Relaxed surfaces of Ba2MoN3 (Cmce)

Miller indices refer to the conventional cell with roughly a = 6.1 Å, b = 11.9 Å, c = 13.4 Å. A slab's termination, or an adsorbate's site, needn't be the most stable one. Unless it was free, the lattice is the bulk crystal's, which may come from another functional.

A (010) slab (16 Ba, 8 Mo and 24 N atoms), relaxed in RPBE:
48
Lattice="6.1196 0 0 0 13.4736 0 0 0 26.1578" pbc="T T F"
Ba 3.06 8.397 7.833
Ba 0 11.813 7.833
N 0 8.067 8.21
N 3.06 12.143 8.21
Ba 3.06 1.32 8.416
Ba 0 5.417 8.416
N 0 0.651 9.109
N 3.06 6.086 9.109
Mo 0 8.877 9.846
Mo 3.06 11.334 9.846
N 1.53 3.368 9.875
N 4.59 3.368 9.875
N 1.53 10.105 9.899
N 4.59 10.105 9.899
Mo 0 2.16 10.192
Mo 3.06 4.577 10.192
N 0 7.685 11.3
N 3.06 12.526 11.3
Ba 3.06 7.899 11.412
Ba 0 12.312 11.412
N 0 1.616 11.968
N 3.06 5.121 11.968
Ba 3.06 1.73 12.163
Ba 0 5.007 12.163
Ba 0 8.467 13.995
Ba 3.06 11.743 13.995
N 3.06 8.353 14.19
N 0 11.858 14.19
Ba 0 1.162 14.746
Ba 3.06 5.575 14.746
N 3.06 0.948 14.858
N 0 5.789 14.858
Mo 3.06 8.897 15.966
Mo 0 11.314 15.966
Mo 3.06 2.14 16.311
N 1.53 3.368 16.259
N 4.59 3.368 16.259
Mo 0 4.597 16.311
N 1.53 10.105 16.283
N 4.59 10.105 16.283
N 3.06 7.388 17.049
N 0 12.822 17.049
Ba 0 8.057 17.742
Ba 3.06 12.154 17.742
N 3.06 1.331 17.948
N 0 5.406 17.948
Ba 0 1.66 18.325
Ba 3.06 5.076 18.325

A (010) slab with H added as an adsorbate (16 Ba, 1 H, 8 Mo and 24 N atoms), relaxed in RPBE with the first 30 atoms held:
49
Lattice="6.1196 0 0 0 13.4736 0 0 0 26.1578" pbc="T T F"
Ba 3.06 8.397 6.583
Ba 0 11.813 6.583
N 0 8.067 6.96
N 3.06 12.143 6.96
Ba 3.06 1.32 7.166
Ba 0 5.417 7.166
N 0 0.651 7.859
N 3.06 6.086 7.859
N 1.53 3.368 8.625
N 4.59 3.368 8.625
Mo 0 8.877 8.596
N 1.53 10.105 8.649
N 4.59 10.105 8.649
Mo 3.06 11.334 8.596
Mo 0 2.16 8.942
Mo 3.06 4.577 8.942
N 0 7.685 10.05
N 3.06 12.526 10.05
Ba 3.06 7.899 10.162
Ba 0 12.312 10.162
N 0 1.616 10.718
N 3.06 5.121 10.718
Ba 3.06 1.73 10.913
Ba 0 5.007 10.913
Ba 0 8.467 12.745
Ba 3.06 11.743 12.745
N 3.06 8.353 12.94
N 0 11.858 12.94
Ba 0 1.162 13.496
Ba 3.06 5.575 13.496
N 3.098 0.846 13.634
N 6.112 5.842 13.558
Mo 3.079 8.918 14.705
Mo 0.02 11.324 14.718
N 1.491 3.283 14.752
N 4.592 3.345 14.84
Mo 0.007 4.569 14.942
Mo 3.054 2.165 14.984
N 4.609 10.124 15.005
N 1.567 10.161 15.036
N 3.152 7.417 15.767
N 6.102 12.83 15.811
Ba 3.118 12.275 16.396
N 0 5.281 16.614
Ba 6.011 7.983 16.578
N 2.926 1.446 16.668
Ba 0.211 1.772 17.044
Ba 3.442 5.347 17.353
H 4.622 7.207 18.621

A (010) slab with H added as an adsorbate (16 Ba, 1 H, 8 Mo and 24 N atoms), relaxed in RPBE with the first 30 atoms held:
49
Lattice="6.1196 0 0 0 13.4736 0 0 0 26.1578" pbc="T T F"
Ba 3.06 8.397 6.583
Ba 0 11.813 6.583
N 0 8.067 6.96
N 3.06 12.143 6.96
Ba 3.06 1.32 7.166
Ba 0 5.417 7.166
N 0 0.651 7.859
N 3.06 6.086 7.859
N 1.53 3.368 8.625
N 4.59 3.368 8.625
Mo 0 8.877 8.596
N 1.53 10.105 8.649
N 4.59 10.105 8.649
Mo 3.06 11.334 8.596
Mo 0 2.16 8.942
Mo 3.06 4.577 8.942
N 0 7.685 10.05
N 3.06 12.526 10.05
Ba 3.06 7.899 10.162
Ba 0 12.312 10.162
N 0 1.616 10.718
N 3.06 5.121 10.718
Ba 3.06 1.73 10.913
Ba 0 5.007 10.913
Ba 0 8.467 12.745
Ba 3.06 11.743 12.745
N 3.06 8.353 12.94
N 0 11.858 12.94
Ba 0 1.162 13.496
Ba 3.06 5.575 13.496
N 3.06 0.924 13.58
N 0 5.872 13.668
Mo 3.06 8.89 14.72
Mo 0 11.305 14.703
N 1.56 3.426 14.896
N 4.56 3.426 14.896
Mo 3.06 2.141 15.009
Mo 0 4.576 15.046
N 1.532 10.09 15.038
N 4.588 10.09 15.038
N 0 12.83 15.716
N 3.06 7.383 15.815
Ba 0 7.958 16.395
Ba 3.06 12.195 16.616
N 3.06 1.369 16.663
N 0 5.323 16.721
Ba 3.06 4.975 17.014
Ba 0 1.434 17.285
H 0 13.008 18.871

A (010) slab (16 Ba, 8 Mo and 24 N atoms), relaxed in RPBE with the first 30 atoms held:
48
Lattice="6.1196 0 0 0 13.4736 0 0 0 26.1578" pbc="T T F"
Ba 3.06 8.397 6.583
Ba 0 11.813 6.583
N 0 8.067 6.96
N 3.06 12.143 6.96
Ba 3.06 1.32 7.166
Ba 0 5.417 7.166
N 0 0.651 7.859
N 3.06 6.086 7.859
N 1.53 3.368 8.625
N 4.59 3.368 8.625
Mo 0 8.877 8.596
N 1.53 10.105 8.649
N 4.59 10.105 8.649
Mo 3.06 11.334 8.596
Mo 0 2.16 8.942
Mo 3.06 4.577 8.942
N 0 7.685 10.05
N 3.06 12.526 10.05
Ba 3.06 7.899 10.162
Ba 0 12.312 10.162
N 0 1.616 10.718
N 3.06 5.121 10.718
Ba 3.06 1.73 10.913
Ba 0 5.007 10.913
Ba 0 8.467 12.745
Ba 3.06 11.743 12.745
N 3.06 8.353 12.94
N 0 11.858 12.94
Ba 0 1.162 13.496
Ba 3.06 5.575 13.496
N 3.065 0.945 13.589
N 0.004 5.792 13.59
Mo 3.082 8.896 14.715
Mo 0.021 11.315 14.716
Mo 3.053 2.137 15.043
N 1.523 3.362 14.983
N 4.585 3.369 14.988
Mo 6.113 4.599 15.043
N 1.577 10.134 15.031
N 4.638 10.075 15.031
N 3.012 7.397 15.804
N 6.068 12.814 15.804
Ba 0.098 8.06 16.499
Ba 3.16 12.151 16.498
N 2.944 1.329 16.682
N 6.01 5.406 16.682
Ba 0.199 1.671 17.083
Ba 3.256 5.067 17.083

A (010) slab with C added as an adsorbate (16 Ba, 1 C, 8 Mo and 24 N atoms), relaxed in RPBE with the first 30 atoms held:
49
Lattice="6.1196 0 0 0 13.4736 0 0 0 26.1578" pbc="T T F"
Ba 3.06 8.397 6.583
Ba 0 11.813 6.583
N 0 8.067 6.96
N 3.06 12.143 6.96
Ba 3.06 1.32 7.166
Ba 0 5.417 7.166
N 0 0.651 7.859
N 3.06 6.086 7.859
N 1.53 3.368 8.625
N 4.59 3.368 8.625
Mo 0 8.877 8.596
N 1.53 10.105 8.649
N 4.59 10.105 8.649
Mo 3.06 11.334 8.596
Mo 0 2.16 8.942
Mo 3.06 4.577 8.942
N 0 7.685 10.05
N 3.06 12.526 10.05
Ba 3.06 7.899 10.162
Ba 0 12.312 10.162
N 0 1.616 10.718
N 3.06 5.121 10.718
Ba 3.06 1.73 10.913
Ba 0 5.007 10.913
Ba 0 8.467 12.745
Ba 3.06 11.743 12.745
N 3.06 8.353 12.94
N 0 11.858 12.94
Ba 0 1.162 13.496
Ba 3.06 5.575 13.496
N 6.102 5.84 13.5
N 3.093 0.79 13.684
Mo 3.072 8.893 14.716
Mo 0.009 11.299 14.714
N 1.541 3.32 14.87
Mo 6.117 4.579 14.88
N 4.553 3.345 14.955
N 1.535 10.067 15.013
N 4.617 10.054 15.008
Mo 3.047 2.164 15.056
N 3.058 7.383 15.803
N 6.116 12.781 15.807
Ba 3.076 12.329 16.309
Ba 0.056 7.774 16.37
N 2.902 1.405 16.74
N 0.059 4.931 16.86
Ba 0.177 1.919 17.077
Ba 3.154 5.012 17.127
C 0.103 5.323 18.053

A (010) slab (16 Ba, 8 Mo and 24 N atoms), relaxed in r2SCAN:
48
Lattice="6.0503 0 0 0 13.2818 0 0 0 26.0433" pbc="T T F"
Ba 3.025 8.358 7.87
Ba 0 11.564 7.87
N 0 8.172 8.208
N 3.025 11.751 8.208
Ba 3.025 1.176 8.579
Ba 0 5.465 8.579
N 0 0.614 9.128
N 3.025 6.027 9.128
N 1.513 3.32 9.853
N 4.538 3.32 9.853
Mo 0 8.763 9.917
Mo 3.025 11.159 9.917
Mo 0 2.137 10.174
Mo 3.025 4.504 10.174
N 1.513 9.961 10.151
N 4.538 9.961 10.151
N 0 7.375 11.163
N 3.025 12.548 11.163
Ba 3.025 7.772 11.38
Ba 0 12.151 11.38
N 0 1.651 11.952
N 3.025 4.99 11.952
Ba 3.025 1.791 12.227
Ba 0 4.85 12.227
Ba 0 8.432 13.816
Ba 3.025 11.491 13.816
N 3.025 8.292 14.091
N 0 11.63 14.091
Ba 0 1.131 14.663
Ba 3.025 5.51 14.663
N 3.025 0.734 14.88
N 0 5.907 14.88
N 1.513 3.32 15.893
N 4.538 3.32 15.893
Mo 3.025 8.777 15.869
Mo 0 11.145 15.869
Mo 3.025 2.122 16.127
Mo 0 4.519 16.127
N 1.513 9.961 16.191
N 4.538 9.961 16.191
N 3.025 7.255 16.915
N 0 12.668 16.915
Ba 0 7.817 17.464
Ba 3.025 12.105 17.464
N 3.025 1.531 17.835
N 0 5.11 17.835
Ba 0 1.718 18.173
Ba 3.025 4.923 18.173
